Relaxed structures from a DFT study of SiMe3(NMe2) adsorbed on Ge(100)-(2×1), with one Cl on each dimer atom

They can include metastable forms and reference structures, such as a clean host or a free molecule. Learned potentials proposed many of the starting structures, and made any amorphous part.

A slab (C5Cl8Ge56H31NSi), relaxed in r2SCAN+rVV10 with the first 32 atoms held:
102
Lattice="11.3135 0 0 0 11.3135 0 0 0 32" pbc="T T F"
H 3.676 0.848 5.005
H 9.331 0.846 5
H 4.809 1.98 5.005
H 10.467 1.982 5
H 0.846 3.675 5
H 6.505 3.676 5.005
H 1.982 4.811 5
H 7.637 4.809 5.005
H 3.675 6.503 5
H 9.333 6.505 5.005
H 4.811 7.639 5
H 10.465 7.637 5.005
H 0.848 9.333 5.005
H 6.503 9.331 5
H 1.98 10.465 5.005
H 7.639 10.467 5
Ge 2.828 0 5.937
Ge 8.485 0 5.937
Ge 0 2.828 5.937
Ge 5.657 2.828 5.937
Ge 2.828 5.657 5.937
Ge 8.485 5.657 5.937
Ge 0 8.485 5.937
Ge 5.657 8.485 5.937
Ge 1.414 1.414 7.351
Ge 7.071 1.414 7.351
Ge 4.243 4.243 7.351
Ge 9.899 4.243 7.351
Ge 1.414 7.071 7.351
Ge 7.071 7.071 7.351
Ge 4.243 9.899 7.351
Ge 9.899 9.899 7.351
Ge 11.294 0.018 8.758
Ge 2.809 2.848 8.756
Ge 8.505 2.809 8.758
Ge 0.019 5.638 8.758
Ge 5.638 5.676 8.757
Ge 2.847 8.466 8.759
Ge 8.466 8.504 8.757
Ge 5.676 11.294 8.757
Ge 4.241 1.415 10.092
Ge 7.071 4.242 10.094
Ge 9.899 7.072 10.094
Ge 1.414 9.9 10.096
Ge 9.9 1.413 10.243
Ge 1.413 4.241 10.241
Ge 4.243 7.07 10.242
Ge 7.072 9.899 10.241
Ge 2.828 0.003 11.468
Ge 5.657 2.827 11.466
Ge 8.485 5.657 11.467
Ge -0.001 8.485 11.47
Ge 0.001 2.827 11.698
Ge 2.826 5.655 11.694
Ge 5.658 8.486 11.693
Ge 8.486 11.311 11.697
Ge 1.474 1.349 13.015
Ge 7.008 1.475 13.009
Ge 4.303 4.176 13.006
Ge 9.836 4.304 13.009
Ge 7.134 7.01 13.008
Ge 1.357 7.136 13.008
Ge 9.963 9.838 13.015
Ge 4.175 9.956 13.002
Ge 5.133 0.514 14.255
Ge 3.353 2.301 14.263
Ge 7.96 3.351 14.262
Ge 6.176 5.135 14.255
Ge 10.795 6.179 14.254
Ge 9.009 7.96 14.263
Ge 2.32 8.996 14.276
Ge 0.536 10.776 14.261
Cl 2.851 2.831 16.29
Cl 8.479 2.834 16.287
Cl 0.004 5.663 16.281
Cl 5.642 5.669 16.273
Cl 2.828 8.521 16.319
Cl 8.501 8.462 16.297
Cl 0.026 11.282 16.295
Cl 5.657 11.298 16.28
H 2.743 5.767 17.692
H 5.392 8.646 18.22
H 0.539 8.16 18.289
H 3.761 10.413 18.55
C 2.712 5.616 18.773
H 5.08 7.039 18.885
H 1.917 4.894 18.984
H 3.653 5.151 19.075
C 4.923 8.105 19.052
N 3.508 8.411 19.12
C 0.648 7.832 19.325
C 3.268 9.825 19.333
H 2.201 10.045 19.288
H 11.239 7.028 19.493
Si 2.373 7.212 19.682
H 5.456 8.389 19.973
H 0.363 8.661 19.976
H 3.655 10.175 20.303
C 2.549 6.908 21.523
H 3.555 6.565 21.774
H 1.847 6.144 21.868
H 2.355 7.817 22.098

A slab (C5Cl8Ge56H31NSi), relaxed in r2SCAN+rVV10 with the first 32 atoms held:
102
Lattice="11.3135 0 0 0 11.3135 0 0 0 32" pbc="T T F"
H 3.676 0.848 5.005
H 9.331 0.846 5
H 4.809 1.98 5.005
H 10.467 1.982 5
H 0.846 3.675 5
H 6.505 3.676 5.005
H 1.982 4.811 5
H 7.637 4.809 5.005
H 3.675 6.503 5
H 9.333 6.505 5.005
H 4.811 7.639 5
H 10.465 7.637 5.005
H 0.848 9.333 5.005
H 6.503 9.331 5
H 1.98 10.465 5.005
H 7.639 10.467 5
Ge 2.828 0 5.937
Ge 8.485 0 5.937
Ge 0 2.828 5.937
Ge 5.657 2.828 5.937
Ge 2.828 5.657 5.937
Ge 8.485 5.657 5.937
Ge 0 8.485 5.937
Ge 5.657 8.485 5.937
Ge 1.414 1.414 7.351
Ge 7.071 1.414 7.351
Ge 4.243 4.243 7.351
Ge 9.899 4.243 7.351
Ge 1.414 7.071 7.351
Ge 7.071 7.071 7.351
Ge 4.243 9.899 7.351
Ge 9.899 9.899 7.351
Ge 11.293 0.019 8.758
Ge 2.81 2.848 8.756
Ge 8.504 2.809 8.759
Ge 0.019 5.637 8.756
Ge 5.638 5.676 8.759
Ge 2.847 8.467 8.759
Ge 8.466 8.504 8.756
Ge 5.676 11.293 8.756
Ge 4.243 1.414 10.09
Ge 7.07 4.241 10.098
Ge 9.899 7.07 10.091
Ge 1.412 9.9 10.096
Ge 9.898 1.414 10.245
Ge 1.415 4.242 10.24
Ge 4.241 7.071 10.243
Ge 7.071 9.899 10.24
Ge 2.828 0.004 11.467
Ge 5.654 2.825 11.468
Ge 8.486 5.659 11.469
Ge 11.308 8.485 11.469
Ge 0.002 2.83 11.695
Ge 2.827 5.654 11.695
Ge 5.658 8.486 11.694
Ge 8.482 11.311 11.696
Ge 1.478 1.355 13.012
Ge 7.007 1.474 13.01
Ge 4.309 4.183 13.008
Ge 9.838 4.304 13.009
Ge 7.128 7.006 13.008
Ge 1.346 7.13 13.005
Ge 9.957 9.836 13.014
Ge 4.181 9.965 13.005
Ge 7.953 3.359 14.248
Ge 2.302 9.008 14.246
Ge 5.132 0.522 14.267
Ge 3.353 2.312 14.263
Ge 6.174 5.14 14.271
Ge 10.787 6.179 14.265
Ge 8.999 7.959 14.264
Ge 0.521 10.792 14.259
Cl 2.839 2.844 16.288
Cl 8.472 2.842 16.278
Cl 5.729 5.565 16.338
Cl 0.004 5.671 16.29
Cl 2.829 8.483 16.266
Cl 8.465 8.46 16.291
Cl 0.011 11.301 16.288
Cl 5.639 11.305 16.292
H 3.022 5.766 17.764
H 5.324 8.176 18.001
H 6.079 3.443 18.502
H 7.724 5.193 18.643
C 2.882 5.962 18.829
H 2.119 6.739 18.925
H 4.427 3.733 19.049
C 4.999 8.202 19.044
H 4.166 8.906 19.114
N 5.717 5.38 19.222
C 5.474 3.952 19.261
H 2.475 5.057 19.287
H 7.286 6.773 19.298
C 7.118 5.701 19.403
Si 4.467 6.516 19.649
H 5.815 8.613 19.643
H 5.729 3.511 20.237
H 7.494 5.388 20.389
C 4.196 6.596 21.502
H 3.429 7.331 21.761
H 3.875 5.631 21.9
H 5.113 6.881 22.023

A slab (C5Cl8Ge56H31NSi), relaxed in r2SCAN+rVV10 with the first 32 atoms held:
102
Lattice="11.3135 0 0 0 11.3135 0 0 0 32" pbc="T T F"
H 3.676 0.848 5.005
H 9.331 0.846 5
H 4.809 1.98 5.005
H 10.467 1.982 5
H 0.846 3.675 5
H 6.505 3.676 5.005
H 1.982 4.811 5
H 7.637 4.809 5.005
H 3.675 6.503 5
H 9.333 6.505 5.005
H 4.811 7.639 5
H 10.465 7.637 5.005
H 0.848 9.333 5.005
H 6.503 9.331 5
H 1.98 10.465 5.005
H 7.639 10.467 5
Ge 2.828 0 5.937
Ge 8.485 0 5.937
Ge 0 2.828 5.937
Ge 5.657 2.828 5.937
Ge 2.828 5.657 5.937
Ge 8.485 5.657 5.937
Ge 0 8.485 5.937
Ge 5.657 8.485 5.937
Ge 1.414 1.414 7.351
Ge 7.071 1.414 7.351
Ge 4.243 4.243 7.351
Ge 9.899 4.243 7.351
Ge 1.414 7.071 7.351
Ge 7.071 7.071 7.351
Ge 4.243 9.899 7.351
Ge 9.899 9.899 7.351
Ge 11.294 0.019 8.758
Ge 2.81 2.848 8.756
Ge 8.503 2.811 8.758
Ge 0.019 5.637 8.755
Ge 5.638 5.676 8.759
Ge 2.848 8.466 8.758
Ge 8.466 8.504 8.757
Ge 5.677 11.294 8.755
Ge 4.245 1.414 10.09
Ge 7.07 4.243 10.098
Ge 9.899 7.069 10.091
Ge 1.415 9.899 10.094
Ge 9.898 1.416 10.242
Ge 1.415 4.244 10.24
Ge 4.242 7.071 10.244
Ge 7.07 9.899 10.24
Ge 2.832 0.001 11.464
Ge 5.654 2.828 11.471
Ge 8.486 5.66 11.471
Ge 11.312 8.482 11.465
Ge 8.483 -0.001 11.693
Ge 0.001 2.831 11.693
Ge 2.827 5.656 11.697
Ge 5.658 8.487 11.697
Ge 1.473 1.348 12.999
Ge 7.006 1.474 13.011
Ge 4.301 4.179 13.014
Ge 9.84 4.308 13.01
Ge 7.134 7.012 13.014
Ge 1.352 7.134 13.009
Ge 9.966 9.841 13
Ge 4.179 9.962 13.009
Ge 2.294 9.02 14.249
Ge 5.129 0.523 14.265
Ge 3.341 2.303 14.26
Ge 7.963 3.351 14.256
Ge 6.178 5.135 14.262
Ge 10.791 6.184 14.265
Ge 9.012 7.972 14.26
Ge 0.513 10.802 14.264
Cl 5.632 0.011 16.297
Cl 2.804 2.803 16.287
Cl 8.49 2.825 16.281
Cl 5.662 5.65 16.288
Cl 11.303 5.678 16.296
Cl 2.808 8.505 16.279
Cl 8.513 8.508 16.288
Cl 0.045 11.282 16.314
H 0.135 8.876 18.124
H 2.474 11.22 18.061
H 8.979 0.654 18.269
H 10.677 2.377 18.256
H 0.926 2.078 19.021
H 9.313 10.408 19.026
C 9.483 0.168 19.114
N 10.902 0.463 19.088
C 11.169 1.888 19.105
C 2.446 11.118 19.147
C 0.279 8.93 19.204
H 3.16 10.337 19.424
H 1.08 8.234 19.465
H 2.806 0.738 19.584
H 10.683 8.567 19.688
Si 0.744 10.652 19.76
H 8.996 0.522 20.036
H 10.802 2.373 20.023
C 0.735 10.711 21.634
H 0.994 0.394 22.001
H 11.065 10.455 22.036
H 1.457 10.007 22.057

The free adsorbate (C5H15NSi), relaxed in r2SCAN+rVV10:
22
C5H15NSi
Si -0.454 -0.449 0.073
C -2.187 0.146 -0.291
H -2.3 0.432 -1.339
H -2.903 -0.654 -0.085
H -2.476 0.999 0.325
C -0.127 -2.057 -0.824
H -0.909 -2.781 -0.582
H 0.825 -2.509 -0.541
H -0.126 -1.915 -1.906
C -0.295 -0.753 1.918
H 0.707 -1.104 2.178
H -1.006 -1.508 2.264
H -0.482 0.16 2.489
C 0.438 2.15 -0.256
N 0.667 0.741 -0.506
C 2.082 0.432 -0.562
H -0.628 2.375 -0.264
H 0.911 2.756 -1.039
H 0.851 2.486 0.709
H 2.238 -0.623 -0.788
H 2.606 0.66 0.38
H 2.568 1.016 -1.353
